Relaxed structures from a DFT study of Fe on Hf's site in HfO2 (P21/c)

They can include metastable forms and reference structures, such as a clean host or a free molecule. Learned potentials proposed many of the starting structures, and made any amorphous part.

A periodic cell (FeHf47O96, net moment 4 μB), relaxed in HSE06:
144
Lattice="-4.2463 10.3485 -5.2284 4.2463 10.3485 5.2284 11.134 -5.1742 -5.2284" pbc="T T T"
Hf 7.779 7.54 -8.924
Fe 7.921 2.436 -8.742
O 6.209 6.451 -7.959
O 6.663 3.972 -7.666
O 6.681 9.09 -7.73
O 8.524 1.76 -7.097
O 3.402 6.877 -7.052
O 8.541 6.861 -7.06
Hf 5.13 2.823 -6.764
Hf -0.01 7.971 -6.762
Hf 5.113 7.973 -6.757
Hf 7.334 0.209 -6.35
Hf 2.212 5.385 -6.311
Hf 7.345 5.402 -6.303
Hf 2.22 10.558 -6.323
Hf 7.337 10.552 -6.311
O 9.06 -0.854 -6.051
O 3.921 4.282 -6.008
O 9.06 4.282 -6.01
O 9.009 9.412 -6.008
O -1.192 9.457 -6.007
O 3.919 9.462 -6.018
O 10.763 11.506 -5.52
O 5.779 1.318 -5.392
O 10.895 1.332 -5.353
O 10.918 -3.892 -5.341
O 0.639 6.507 -5.343
O 5.773 6.506 -5.342
O 10.897 6.486 -5.348
O 0.626 11.66 -5.344
O 5.764 11.675 -5.341
O 6.24 3.841 -5.089
O 1.122 9.017 -5.111
O 6.229 9.019 -5.108
O 8.111 0.922 -4.495
O 2.964 6.063 -4.437
O 8.098 6.061 -4.422
O -2.162 11.213 -4.425
O 2.958 11.243 -4.441
O 8.091 11.233 -4.44
Hf -0.446 10.154 -4.161
Hf 9.837 10.171 -4.182
Hf 9.797 -0.213 -4.148
Hf 4.676 4.958 -4.134
Hf 9.806 4.964 -4.131
Hf 4.667 10.137 -4.137
Hf 9.845 15.254 -4.107
Hf 6.91 2.375 -3.709
Hf 12.038 2.367 -3.691
Hf 1.774 7.537 -3.71
Hf 12.025 7.542 -3.704
Hf 6.915 7.56 -3.699
Hf 1.777 12.732 -3.694
Hf 6.903 12.709 -3.695
O 8.604 -1.688 -3.415
O 3.474 3.476 -3.395
O 8.613 3.478 -3.397
O -1.709 8.613 -3.394
O 3.469 8.655 -3.399
O 8.615 8.657 -3.402
O -1.645 13.816 -3.409
O 3.481 13.834 -3.39
O 8.596 13.826 -3.388
O 10.596 11.708 -2.831
O 5.335 1.261 -2.746
O 10.444 1.254 -2.738
O 0.188 6.448 -2.73
O 5.333 6.435 -2.734
O 10.468 6.436 -2.727
O 0.212 11.608 -2.737
O 5.329 11.609 -2.721
O 5.334 16.778 -2.733
O 5.809 -1.257 -2.507
O 0.666 3.923 -2.495
O 5.8 3.915 -2.494
O 10.941 3.919 -2.491
O 0.627 9.099 -2.513
O 5.797 9.094 -2.491
O 10.919 9.124 -2.512
O 0.666 14.275 -2.501
O 5.803 14.263 -2.489
O 2.514 1.684 -1.82
O 7.657 1.69 -1.838
O 12.75 1.702 -1.825
O 2.511 6.879 -1.824
O 7.655 6.875 -1.822
O 12.778 6.881 -1.809
O 7.681 12.022 -1.839
O 2.521 12.06 -1.813
O 2.533 17.224 -1.837
Hf -0.888 2.79 -1.526
Hf 4.228 2.799 -1.533
Hf 9.368 2.8 -1.526
Hf -0.852 7.994 -1.497
Hf 4.231 7.977 -1.526
Hf 9.36 7.98 -1.54
Hf -0.894 13.153 -1.524
Hf 4.228 13.169 -1.508
Hf 1.348 0.197 -1.081
Hf 1.334 5.382 -1.093
Hf 6.465 5.389 -1.094
Hf 11.623 5.378 -1.064
Hf 1.34 10.574 -1.085
Hf 6.462 10.571 -1.083
Hf 1.312 15.771 -1.08
O 3.04 4.283 -0.796
O 8.171 4.278 -0.785
O 13.359 4.281 -0.771
O 3.037 9.461 -0.786
O 8.162 9.45 -0.781
O 3.025 14.647 -0.767
O 4.895 6.499 -0.136
O 10.037 6.501 -0.117
O 4.89 11.685 -0.111
O 0.22 3.826 0.115
O 5.361 3.833 0.111
O 10.499 3.839 0.12
O 0.25 9.015 0.117
O 5.354 9.022 0.13
O 10.507 9.026 0.097
O 0.237 14.153 0.111
O 5.346 14.206 0.125
O 0.27 19.17 0.258
O 2.073 6.044 0.791
O 12.36 6.041 0.806
O 7.219 6.064 0.78
O 2.08 11.23 0.796
O 7.215 11.248 0.787
O 2.006 16.453 0.81
Hf 3.795 4.956 1.085
Hf 8.926 4.957 1.085
Hf 3.785 10.12 1.107
Hf 8.921 10.132 1.077
Hf 3.728 15.342 1.089
Hf 6.03 7.544 1.518
Hf 11.16 7.532 1.518
Hf 6.005 12.729 1.523
O 2.61 8.631 1.831
O 7.731 8.661 1.828
O 2.596 13.817 1.832
O 4.47 6.446 2.446
O 4.445 11.606 2.499
O 4.919 9.086 2.774
Hf 3.365 7.917 3.735

A periodic cell (FeHf47O96, charge -1, net moment 5 μB), relaxed in HSE06:
144
Lattice="-4.2463 10.3485 -5.2284 4.2463 10.3485 5.2284 11.134 -5.1742 -5.2284" pbc="T T T"
Fe 7.89 2.388 -8.869
Hf 7.78 7.542 -8.929
O 6.209 6.443 -7.963
O 6.674 3.948 -7.713
O 6.683 9.095 -7.727
O 8.53 6.876 -7.051
O 8.536 1.715 -7.044
O 3.399 6.881 -7.045
Hf 5.15 2.794 -6.783
Hf -0.012 7.975 -6.757
Hf 5.115 7.973 -6.758
Hf 7.347 0.238 -6.347
Hf 2.22 5.381 -6.309
Hf 7.339 5.386 -6.324
Hf 2.211 10.562 -6.313
Hf 7.346 10.56 -6.311
O 9.058 -0.878 -6.029
O 3.931 4.287 -6.021
O 9.058 4.301 -6.014
O 9.035 9.448 -6.017
O -1.187 9.472 -6.027
O 3.925 9.468 -6.021
O 10.819 11.601 -5.427
O 10.901 -3.855 -5.342
O 5.773 1.327 -5.346
O 10.9 1.328 -5.344
O 0.643 6.507 -5.343
O 5.773 6.502 -5.348
O 10.894 6.5 -5.342
O 0.644 11.682 -5.343
O 5.763 11.676 -5.342
O 6.251 3.839 -5.107
O 1.122 9.017 -5.111
O 6.238 9.015 -5.111
O 8.089 0.885 -4.441
O 2.964 6.055 -4.433
O 8.089 6.056 -4.427
O -2.166 11.227 -4.43
O 2.959 11.232 -4.429
O 8.078 11.225 -4.43
Hf 9.796 -0.213 -4.146
Hf 4.677 4.953 -4.148
Hf 9.801 4.96 -4.137
Hf -0.465 10.12 -4.135
Hf 4.673 10.135 -4.14
Hf 9.836 10.18 -4.142
Hf 9.84 15.263 -4.133
Hf 6.902 2.368 -3.703
Hf 12.031 2.373 -3.697
Hf 1.772 7.544 -3.701
Hf 12.023 7.546 -3.702
Hf 6.919 7.555 -3.702
Hf 1.767 12.722 -3.696
Hf 6.901 12.716 -3.694
O 8.612 -1.704 -3.41
O 3.48 3.469 -3.405
O 8.612 3.468 -3.405
O -1.637 8.643 -3.401
O 3.487 8.642 -3.409
O 8.623 8.654 -3.405
O -1.642 13.818 -3.408
O 3.48 13.823 -3.401
O 8.6 13.819 -3.406
O 5.328 1.256 -2.731
O 10.448 1.258 -2.732
O 0.206 6.433 -2.729
O 5.337 6.432 -2.736
O 10.459 6.432 -2.727
O 0.202 11.601 -2.728
O 5.322 11.607 -2.724
O 10.469 11.625 -2.735
O 5.333 16.776 -2.732
O 5.807 -1.256 -2.499
O 0.67 3.919 -2.493
O 5.8 3.915 -2.498
O 10.93 3.918 -2.493
O 0.684 9.091 -2.497
O 5.805 9.097 -2.497
O 10.941 9.097 -2.501
O 0.669 14.272 -2.496
O 5.797 14.265 -2.491
O 2.511 1.7 -1.815
O 7.646 1.703 -1.819
O 12.76 1.707 -1.82
O 2.524 6.877 -1.821
O 7.652 6.883 -1.817
O 12.776 6.877 -1.817
O 2.515 12.059 -1.813
O 7.651 12.052 -1.821
O 2.527 17.23 -1.83
Hf -0.892 2.798 -1.523
Hf 4.224 2.797 -1.527
Hf 9.362 2.799 -1.526
Hf -0.908 7.979 -1.534
Hf 4.236 7.977 -1.531
Hf 9.367 7.985 -1.532
Hf -0.898 13.157 -1.519
Hf 4.223 13.163 -1.514
Hf 1.326 0.187 -1.072
Hf 1.33 5.39 -1.088
Hf 6.462 5.39 -1.094
Hf 11.603 5.385 -1.073
Hf 1.33 10.561 -1.085
Hf 6.463 10.573 -1.085
Hf 1.311 15.769 -1.071
O 3.044 4.291 -0.793
O 8.171 4.288 -0.794
O 13.306 4.279 -0.787
O 3.047 9.467 -0.795
O 8.17 9.467 -0.792
O 3.031 14.651 -0.781
O 4.894 6.504 -0.127
O 10.021 6.499 -0.116
O 4.887 11.684 -0.112
O 0.236 3.838 0.117
O 5.363 3.844 0.117
O 10.487 3.838 0.12
O 0.239 9.02 0.121
O 5.362 9.019 0.115
O 10.49 9.012 0.112
O 0.238 14.178 0.117
O 5.35 14.2 0.124
O 0.248 19.315 0.129
O 12.347 6.047 0.799
O 2.081 6.055 0.794
O 7.211 6.056 0.787
O 2.079 11.227 0.797
O 7.206 11.232 0.797
O 2.037 16.436 0.802
Hf 3.795 4.958 1.089
Hf 8.92 4.958 1.088
Hf 3.788 10.125 1.094
Hf 8.926 10.132 1.082
Hf 3.748 15.333 1.088
Hf 6.025 7.547 1.521
Hf 11.156 7.535 1.52
Hf 6.01 12.723 1.533
O 2.607 8.64 1.823
O 7.738 8.643 1.817
O 2.603 13.814 1.824
O 4.46 6.439 2.473
O 4.443 11.598 2.502
O 4.928 9.086 2.73
Hf 3.367 7.956 3.728

A periodic cell (FeHf47O96, charge -2, net moment 4 μB), relaxed in HSE06:
144
Lattice="-4.2463 10.3485 -5.2284 4.2463 10.3485 5.2284 11.134 -5.1742 -5.2284" pbc="T T T"
Hf 7.777 7.512 -8.894
O 6.123 6.504 -8.04
O 6.664 3.895 -7.783
O 6.685 9.109 -7.727
O 8.53 1.694 -7.055
O 8.523 6.916 -7.072
O 3.383 6.889 -7.039
Hf 5.149 2.846 -6.754
Hf -0.014 7.973 -6.758
Hf 5.156 7.92 -6.746
Hf 7.342 0.215 -6.321
Hf 2.213 5.392 -6.309
Fe 7.383 5.363 -6.272
Hf 2.232 10.552 -6.311
Hf 7.338 10.565 -6.317
O 9.053 -0.892 -6.02
O 3.905 4.295 -6.026
O 9.126 4.26 -6.002
O -1.189 9.47 -6.034
O 3.938 9.454 -6.018
O 9.067 9.497 -6.031
O 10.908 -3.856 -5.37
O 5.768 1.299 -5.357
O 10.897 1.332 -5.339
O 0.628 6.506 -5.348
O 5.672 6.546 -5.27
O 10.908 6.509 -5.341
O 0.652 11.678 -5.347
O 5.768 11.679 -5.343
O 10.892 11.693 -5.338
O 6.186 3.777 -5.082
O 1.12 9.01 -5.112
O 6.273 9.031 -5.118
O 8.088 0.88 -4.439
O 2.933 6.033 -4.42
O 8.079 6.049 -4.366
O -2.157 11.221 -4.449
O 2.961 11.217 -4.423
O 8.089 11.238 -4.431
Hf 4.709 4.973 -4.169
Hf 9.754 4.956 -4.177
Hf 9.798 -0.227 -4.133
Hf -0.454 10.127 -4.141
Hf 4.682 10.12 -4.15
Hf 9.8 10.132 -4.137
Hf 9.816 15.32 -4.117
Hf 6.892 2.37 -3.713
Hf 12.025 2.38 -3.701
Hf 1.774 7.535 -3.696
Hf 6.897 7.514 -3.728
Hf 12.021 7.542 -3.703
Hf 1.768 12.717 -3.698
Hf 6.909 12.724 -3.692
Hf 12.01 12.749 -3.687
O 8.591 -1.685 -3.402
O 8.609 3.449 -3.398
O 3.49 3.469 -3.407
O -1.623 8.624 -3.426
O 3.49 8.631 -3.409
O 8.617 8.644 -3.414
O -1.635 13.822 -3.428
O 3.487 13.808 -3.416
O 8.582 13.847 -3.401
O 5.329 1.255 -2.735
O 10.454 1.261 -2.729
O 0.22 6.408 -2.734
O 5.325 6.424 -2.695
O 10.463 6.437 -2.726
O 0.207 11.597 -2.734
O 5.33 11.608 -2.733
O 10.452 11.595 -2.728
O 5.321 16.78 -2.733
O 5.797 -1.253 -2.498
O 0.681 3.907 -2.493
O 5.812 3.919 -2.486
O 10.927 3.915 -2.496
O 0.685 9.09 -2.501
O 5.799 9.101 -2.501
O 10.937 9.088 -2.496
O 0.681 14.264 -2.502
O 5.792 14.271 -2.496
O 2.527 1.709 -1.823
O 7.645 1.702 -1.806
O 12.772 1.719 -1.814
O 2.518 6.889 -1.804
O 7.631 6.9 -1.794
O 12.782 6.872 -1.823
O 2.52 12.055 -1.819
O 7.654 12.062 -1.817
O 2.513 17.23 -1.815
Hf -0.887 2.799 -1.522
Hf 4.239 2.809 -1.534
Hf 9.358 2.802 -1.529
Hf -0.902 7.992 -1.515
Hf 4.241 7.976 -1.529
Hf 9.356 7.968 -1.535
Hf -0.946 13.125 -1.541
Hf 4.229 13.148 -1.53
Hf 1.337 0.216 -1.095
Hf 1.33 5.387 -1.08
Hf 6.457 5.394 -1.085
Hf 11.586 5.388 -1.09
Hf 1.326 10.557 -1.081
Hf 6.472 10.572 -1.099
Hf 1.319 15.732 -1.078
O 3.053 4.301 -0.798
O 8.173 4.299 -0.796
O 13.299 4.294 -0.793
O 3.061 9.48 -0.803
O 8.177 9.471 -0.8
O 3.042 14.642 -0.802
O 4.888 6.51 -0.101
O 10.003 6.497 -0.119
O 4.898 11.68 -0.124
O 0.233 3.841 0.118
O 5.364 3.843 0.118
O 10.486 3.841 0.117
O 0.301 9.018 0.125
O 5.371 9.016 0.113
O 10.488 9.004 0.114
O 0.237 14.198 0.128
O 5.351 14.189 0.117
O 0.249 19.374 0.092
O 7.2 6.044 0.808
O 2.08 6.056 0.801
O 12.317 6.054 0.789
O 2.095 11.238 0.792
O 7.207 11.223 0.796
O 2.071 16.396 0.796
Hf 3.793 4.955 1.094
Hf 8.921 4.959 1.087
Hf 3.8 10.136 1.079
Hf 8.926 10.133 1.079
Hf 3.781 15.31 1.088
Hf 6.018 7.544 1.531
Hf 11.157 7.546 1.531
Hf 6.034 12.729 1.525
O 2.618 8.644 1.817
O 7.734 8.634 1.811
O 2.608 13.813 1.822
O 4.444 6.43 2.507
O 4.459 11.603 2.487
O 4.932 9.092 2.72
Hf 3.351 7.986 3.706

A periodic cell (FeHf47O96, net moment 4 μB), relaxed in DD-r2SCAN (22% exact exchange):
144
Lattice="-4.2408 10.328 -5.2028 4.2408 10.328 5.2028 11.0645 -5.164 -5.2028" pbc="T T T"
Hf 7.713 7.528 -8.881
Fe 7.847 2.438 -8.706
O 6.149 6.431 -7.914
O 6.633 9.073 -7.697
O 6.627 3.955 -7.645
O 8.447 1.776 -7.045
O 3.351 6.883 -7.001
O 8.465 6.866 -7.009
Hf 5.089 2.811 -6.735
Hf -0.028 7.952 -6.729
Hf 5.07 7.954 -6.724
Hf 7.275 0.202 -6.32
Hf 2.182 5.37 -6.28
Hf 7.29 5.386 -6.276
Hf 2.188 10.535 -6.292
Hf 7.281 10.529 -6.281
O 9.013 -0.832 -6.041
O 3.9 4.292 -5.998
O 9.011 4.291 -5.996
O 8.962 9.414 -5.998
O -1.19 9.458 -5.995
O 3.896 9.462 -6.005
O 10.695 11.5 -5.474
O 5.728 1.317 -5.357
O 10.841 -3.877 -5.31
O 10.821 1.333 -5.321
O 0.615 6.496 -5.312
O 5.723 6.494 -5.313
O 10.822 6.478 -5.317
O 0.603 11.642 -5.313
O 5.714 11.654 -5.31
O 6.203 3.831 -5.075
O 1.107 8.997 -5.091
O 6.191 8.999 -5.089
O 8.048 0.906 -4.462
O 2.924 6.031 -4.398
O 8.031 6.029 -4.386
O -2.179 11.172 -4.386
O 2.918 11.203 -4.402
O 8.024 11.191 -4.4
Hf 9.776 10.152 -4.157
Hf 9.74 -0.208 -4.129
Hf 4.642 4.951 -4.116
Hf 9.747 4.957 -4.111
Hf -0.457 10.135 -4.139
Hf 4.635 10.121 -4.116
Hf 9.786 15.23 -4.091
Hf 6.863 2.374 -3.691
Hf 11.967 2.367 -3.674
Hf 1.754 7.526 -3.693
Hf 6.867 7.547 -3.682
Hf 11.953 7.531 -3.687
Hf 1.755 12.71 -3.677
Hf 6.857 12.689 -3.678
O 8.565 -1.701 -3.415
O 3.46 3.449 -3.397
O 8.574 3.452 -3.398
O -1.69 8.585 -3.387
O 3.458 8.618 -3.4
O 8.576 8.619 -3.404
O -1.632 13.768 -3.412
O 3.467 13.788 -3.39
O 8.56 13.78 -3.391
O 10.521 11.674 -2.802
O 10.38 1.249 -2.72
O 5.295 1.256 -2.727
O 0.174 6.434 -2.711
O 5.292 6.42 -2.716
O 10.402 6.42 -2.708
O 0.197 11.583 -2.718
O 5.288 11.585 -2.703
O 5.294 16.742 -2.715
O 5.779 -1.253 -2.5
O 0.662 3.917 -2.488
O 5.771 3.908 -2.489
O 10.886 3.912 -2.484
O 0.63 9.082 -2.504
O 5.769 9.078 -2.485
O 10.865 9.103 -2.504
O 5.774 14.237 -2.482
O 0.662 14.25 -2.493
O 2.482 1.699 -1.792
O 7.601 1.704 -1.814
O 12.671 1.719 -1.798
O 2.48 6.886 -1.797
O 7.598 6.879 -1.797
O 12.695 6.889 -1.783
O 7.624 12.02 -1.812
O 2.489 12.058 -1.787
O 2.503 17.208 -1.813
Hf -0.887 2.783 -1.519
Hf 4.203 2.789 -1.526
Hf 9.318 2.791 -1.519
Hf -0.848 7.979 -1.492
Hf 4.208 7.958 -1.519
Hf 9.31 7.959 -1.532
Hf -0.892 13.124 -1.517
Hf 4.203 13.141 -1.5
Hf 1.332 0.19 -1.073
Hf 1.322 5.369 -1.088
Hf 6.427 5.375 -1.089
Hf 11.561 5.365 -1.062
Hf 6.425 10.547 -1.079
Hf 1.33 10.551 -1.08
Hf 1.3 15.74 -1.072
O 3.037 4.296 -0.81
O 8.142 4.288 -0.799
O 13.303 4.294 -0.788
O 3.036 9.464 -0.802
O 8.135 9.452 -0.796
O 3.02 14.639 -0.779
O 4.864 6.488 -0.129
O 9.98 6.49 -0.112
O 4.858 11.664 -0.105
O 0.227 3.82 0.109
O 5.342 3.825 0.105
O 10.454 3.83 0.114
O 0.256 8.997 0.111
O 5.336 9.002 0.122
O 10.463 9.007 0.092
O 0.243 14.129 0.106
O 5.327 14.177 0.12
O 0.28 19.147 0.235
O 2.052 6.013 0.805
O 7.172 6.033 0.792
O 12.289 6.012 0.817
O 2.058 11.189 0.81
O 7.167 11.205 0.801
O 1.988 16.41 0.825
Hf 3.781 4.95 1.08
Hf 8.886 4.951 1.08
Hf 3.773 10.104 1.1
Hf 8.881 10.115 1.072
Hf 3.714 15.316 1.084
Hf 6.002 7.532 1.51
Hf 11.108 7.521 1.51
Hf 5.978 12.706 1.517
O 2.617 8.596 1.802
O 7.713 8.623 1.801
O 2.602 13.772 1.804
O 4.447 6.431 2.443
O 4.423 11.58 2.493
O 4.911 9.07 2.749
Hf 3.362 7.902 3.715

A periodic cell (FeHf47O96, charge -1, net moment 5 μB), relaxed in DD-r2SCAN (22% exact exchange):
144
Lattice="-4.2408 10.328 -5.2028 4.2408 10.328 5.2028 11.0645 -5.164 -5.2028" pbc="T T T"
Hf 7.715 7.53 -8.886
Fe 7.812 2.395 -8.823
O 6.15 6.424 -7.919
O 6.635 3.934 -7.687
O 6.634 9.077 -7.695
O 8.457 1.734 -6.991
O 3.348 6.887 -6.994
O 8.454 6.882 -7
Hf 5.107 2.785 -6.751
Hf -0.029 7.956 -6.724
Hf 5.072 7.954 -6.724
Hf 7.292 0.235 -6.317
Hf 2.189 5.367 -6.279
Hf 7.285 5.371 -6.295
Hf 2.18 10.539 -6.283
Hf 7.291 10.536 -6.281
O 9.011 -0.856 -6.018
O 3.909 4.297 -6.011
O 9.011 4.313 -6.003
O 8.987 9.449 -6.007
O -1.185 9.473 -6.015
O 3.902 9.469 -6.01
O 10.747 11.585 -5.391
O 10.826 -3.845 -5.312
O 5.724 1.326 -5.317
O 10.825 1.328 -5.313
O 0.619 6.497 -5.312
O 5.723 6.491 -5.318
O 10.82 6.49 -5.311
O 0.619 11.661 -5.313
O 5.714 11.656 -5.311
O 6.212 3.829 -5.091
O 1.108 8.997 -5.092
O 6.199 8.995 -5.092
O 8.022 0.862 -4.401
O 2.924 6.024 -4.395
O 8.023 6.023 -4.389
O -2.182 11.185 -4.393
O 2.918 11.191 -4.391
O 8.012 11.183 -4.391
Hf 9.739 -0.21 -4.126
Hf 4.644 4.947 -4.128
Hf 9.743 4.953 -4.117
Hf -0.474 10.102 -4.114
Hf 4.64 10.119 -4.12
Hf 9.776 10.161 -4.121
Hf 9.782 15.237 -4.115
Hf 6.856 2.366 -3.687
Hf 11.96 2.371 -3.68
Hf 1.751 7.532 -3.684
Hf 6.872 7.542 -3.685
Hf 11.952 7.535 -3.685
Hf 1.745 12.7 -3.678
Hf 6.855 12.694 -3.677
O 8.575 -1.721 -3.411
O 3.467 3.443 -3.406
O 8.575 3.441 -3.407
O -1.627 8.608 -3.402
O 3.474 8.605 -3.411
O 8.584 8.616 -3.407
O -1.629 13.771 -3.411
O 3.466 13.776 -3.402
O 8.562 13.773 -3.408
O 5.288 1.252 -2.714
O 10.384 1.253 -2.714
O 0.191 6.419 -2.711
O 5.296 6.417 -2.718
O 10.394 6.418 -2.709
O 0.186 11.577 -2.71
O 5.282 11.583 -2.706
O 10.405 11.6 -2.72
O 5.293 16.741 -2.714
O 5.778 -1.251 -2.493
O 0.665 3.914 -2.486
O 5.772 3.909 -2.493
O 10.877 3.912 -2.486
O 0.681 9.075 -2.491
O 5.776 9.081 -2.491
O 10.886 9.081 -2.494
O 0.665 14.247 -2.489
O 5.768 14.239 -2.485
O 2.48 1.717 -1.789
O 7.59 1.72 -1.794
O 12.68 1.724 -1.794
O 2.493 6.883 -1.795
O 7.595 6.889 -1.792
O 12.695 6.884 -1.791
O 7.596 12.047 -1.796
O 2.483 12.055 -1.787
O 2.497 17.214 -1.807
Hf -0.89 2.79 -1.516
Hf 4.2 2.788 -1.52
Hf 9.314 2.79 -1.519
Hf -0.907 7.96 -1.528
Hf 4.213 7.959 -1.524
Hf 9.318 7.966 -1.525
Hf -0.895 13.128 -1.513
Hf 4.199 13.135 -1.507
Hf 1.316 0.184 -1.069
Hf 1.319 5.376 -1.083
Hf 6.425 5.376 -1.09
Hf 11.542 5.372 -1.07
Hf 1.318 10.537 -1.081
Hf 6.426 10.549 -1.081
Hf 1.301 15.738 -1.064
O 3.041 4.303 -0.807
O 8.143 4.3 -0.808
O 13.254 4.292 -0.803
O 3.044 9.469 -0.81
O 8.142 9.468 -0.806
O 3.027 14.642 -0.794
O 4.863 6.493 -0.122
O 9.966 6.489 -0.111
O 4.857 11.664 -0.107
O 0.242 3.829 0.111
O 5.344 3.835 0.11
O 10.443 3.83 0.114
O 0.245 9 0.114
O 5.343 8.999 0.108
O 10.447 8.993 0.105
O 0.243 14.149 0.111
O 5.33 14.171 0.117
O 0.254 19.275 0.123
O 2.06 6.023 0.807
O 7.164 6.025 0.798
O 12.276 6.016 0.811
O 2.057 11.186 0.81
O 7.16 11.192 0.809
O 2.015 16.39 0.816
Hf 3.781 4.952 1.083
Hf 8.881 4.952 1.082
Hf 3.775 10.109 1.088
Hf 8.887 10.115 1.076
Hf 3.731 15.309 1.083
Hf 5.999 7.535 1.512
Hf 11.105 7.524 1.512
Hf 5.983 12.702 1.524
O 2.614 8.603 1.795
O 7.72 8.607 1.79
O 2.609 13.768 1.796
O 4.439 6.426 2.466
O 4.423 11.574 2.494
O 4.919 9.071 2.71
Hf 3.364 7.937 3.709

A periodic cell (FeHf47O96, charge -2, net moment 4 μB), relaxed in DD-r2SCAN (22% exact exchange):
144
Lattice="-4.2408 10.328 -5.2028 4.2408 10.328 5.2028 11.0645 -5.164 -5.2028" pbc="T T T"
Hf 7.71 7.501 -8.848
O 6.066 6.485 -7.99
O 6.613 3.892 -7.746
O 6.634 9.094 -7.694
O 8.452 1.713 -7.002
O 3.331 6.897 -6.988
O 8.444 6.924 -7.016
Hf 5.105 2.837 -6.72
Hf 5.11 7.905 -6.712
Hf -0.033 7.956 -6.724
Hf 7.285 0.213 -6.29
Hf 2.181 5.38 -6.278
Hf 2.199 10.53 -6.281
Hf 7.282 10.542 -6.286
Fe 7.316 5.349 -6.242
O 9.005 -0.868 -6.009
O 3.881 4.307 -6.014
O 9.077 4.278 -5.992
O -1.188 9.473 -6.023
O 3.913 9.457 -6.006
O 9.02 9.502 -6.02
O 10.831 -3.845 -5.336
O 5.717 1.301 -5.325
O 10.82 1.333 -5.307
O 0.603 6.496 -5.315
O 10.832 6.499 -5.309
O 0.625 11.658 -5.315
O 5.717 11.659 -5.312
O 10.816 11.673 -5.306
O 5.623 6.538 -5.242
O 6.148 3.772 -5.064
O 1.105 8.991 -5.092
O 6.231 9.012 -5.097
O 8.02 0.86 -4.399
O 2.893 6.003 -4.381
O -2.175 11.18 -4.409
O 2.918 11.177 -4.384
O 8.021 11.196 -4.391
O 8.005 6.014 -4.324
Hf 9.692 4.951 -4.157
Hf 9.74 -0.221 -4.112
Hf 4.675 4.967 -4.148
Hf -0.463 10.111 -4.12
Hf 4.647 10.105 -4.128
Hf 9.741 10.117 -4.117
Hf 9.757 15.294 -4.096
Hf 6.845 2.371 -3.696
Hf 11.953 2.38 -3.683
Hf 1.752 7.525 -3.678
Hf 6.849 7.505 -3.71
Hf 11.949 7.531 -3.685
Hf 1.746 12.697 -3.68
Hf 6.861 12.703 -3.675
Hf 11.939 12.728 -3.669
O 8.551 -1.701 -3.404
O 3.475 3.444 -3.407
O 8.572 3.421 -3.4
O -1.612 8.588 -3.427
O 3.475 8.596 -3.409
O 8.578 8.607 -3.416
O -1.623 13.773 -3.429
O 3.474 13.762 -3.417
O 8.544 13.799 -3.404
O 5.287 1.252 -2.716
O 10.388 1.257 -2.709
O 0.202 6.395 -2.714
O 5.284 6.41 -2.678
O 10.396 6.423 -2.708
O 0.191 11.574 -2.714
O 5.287 11.584 -2.713
O 10.386 11.572 -2.71
O 5.279 16.746 -2.713
O 5.767 -1.248 -2.491
O 0.675 3.903 -2.485
O 5.781 3.914 -2.479
O 10.872 3.911 -2.489
O 0.68 9.075 -2.494
O 5.769 9.085 -2.494
O 10.881 9.073 -2.489
O 0.676 14.24 -2.494
O 5.762 14.246 -2.489
O 2.494 1.727 -1.796
O 7.586 1.721 -1.779
O 12.688 1.738 -1.786
O 2.485 6.896 -1.778
O 7.572 6.909 -1.766
O 12.699 6.881 -1.795
O 2.487 12.052 -1.791
O 7.596 12.059 -1.79
O 2.48 17.217 -1.788
Hf -0.887 2.791 -1.513
Hf 4.214 2.802 -1.526
Hf 9.308 2.795 -1.521
Hf -0.902 7.977 -1.506
Hf 4.216 7.958 -1.52
Hf 9.306 7.951 -1.527
Hf -0.945 13.096 -1.531
Hf 4.205 13.121 -1.521
Hf 1.325 0.215 -1.089
Hf 1.317 5.374 -1.075
Hf 6.42 5.381 -1.08
Hf 11.523 5.375 -1.085
Hf 1.314 10.534 -1.076
Hf 6.434 10.548 -1.093
Hf 1.307 15.699 -1.073
O 3.048 4.314 -0.811
O 8.144 4.312 -0.811
O 13.245 4.307 -0.807
O 3.056 9.482 -0.816
O 8.148 9.474 -0.814
O 3.038 14.635 -0.815
O 4.856 6.5 -0.096
O 9.947 6.488 -0.113
O 4.866 11.66 -0.117
O 0.238 3.832 0.114
O 5.343 3.835 0.112
O 10.44 3.833 0.111
O 0.304 8.998 0.12
O 5.351 8.997 0.107
O 10.442 8.986 0.108
O 0.241 14.169 0.122
O 5.331 14.161 0.111
O 0.253 19.335 0.088
O 2.056 6.025 0.816
O 7.151 6.013 0.822
O 12.245 6.023 0.804
O 2.072 11.197 0.806
O 7.158 11.181 0.811
O 2.048 16.345 0.811
Hf 3.777 4.95 1.09
Hf 8.881 4.953 1.082
Hf 3.785 10.12 1.074
Hf 8.886 10.117 1.075
Hf 3.766 15.284 1.084
Hf 5.99 7.533 1.523
Hf 11.104 7.535 1.524
Hf 6.005 12.708 1.518
O 2.624 8.608 1.791
O 7.715 8.598 1.784
O 2.614 13.767 1.795
O 4.422 6.416 2.5
O 4.437 11.58 2.481
O 4.92 9.077 2.703
Hf 3.346 7.969 3.688
